Relaxed structures from a DFT study of gaseous TaCl4(OEt); name: tetrachloro(ethoxo)tantalum

They can include metastable forms and fragments. An ion may have rearranged or come apart. Learned potentials proposed many of the starting structures.

The neutral form of TaCl4(OEt) (2 C, 4 Cl, 5 H, 1 O and 1 Ta atoms, singlet), relaxed in ωB97X-D3(BJ):
13
pbc="F F F"
Ta 1.512 -1.138 0.131
Cl 1.041 -2.408 -1.72
Cl -0.23 -2.245 1.244
Cl 2.916 -1.701 1.854
Cl 3.291 -0.163 -1.004
C -1.553 0.91 -0.67
C -0.666 1.044 0.55
O 0.605 0.43 0.309
H -1.743 -0.151 -0.896
H -2.521 1.4 -0.481
H -1.088 1.384 -1.548
H -0.463 2.096 0.801
H -1.102 0.541 1.428

The cation of TaCl4(OEt) (2 C, 4 Cl, 5 H, 1 O and 1 Ta atoms, charge +1, doublet), relaxed in ωB97X-D3(BJ):
13
pbc="F F F"
Ta 1.317 -1.356 0.066
Cl 0.835 -1.874 -2.061
Cl 0.367 -3.087 1.128
Cl 3.099 -1.332 1.709
Cl 3.459 -0.476 -0.645
C -1.635 1.025 -0.627
C -0.721 1.08 0.573
O 0.318 0.057 0.448
H -2.144 0.052 -0.698
H -2.404 1.804 -0.515
H -1.085 1.22 -1.559
H -0.176 2.03 0.662
H -1.231 0.858 1.521

The anion of TaCl4(OEt) (2 C, 4 Cl, 5 H, 1 O and 1 Ta atoms, charge -1, doublet), relaxed in ωB97X-D3(BJ):
13
pbc="F F F"
Ta -0.119 1.808 0.42
Cl -0.484 3.124 -1.579
Cl -1.529 3.265 1.634
Cl 0.281 0.535 2.459
Cl 2.192 2.268 0.303
C 0.653 -1.678 -0.576
C -0.731 -1.151 -0.228
O -0.787 0.25 -0.371
H 0.68 -2.777 -0.488
H 0.926 -1.398 -1.606
H 1.399 -1.252 0.112
H -0.985 -1.408 0.815
H -1.496 -1.587 -0.894
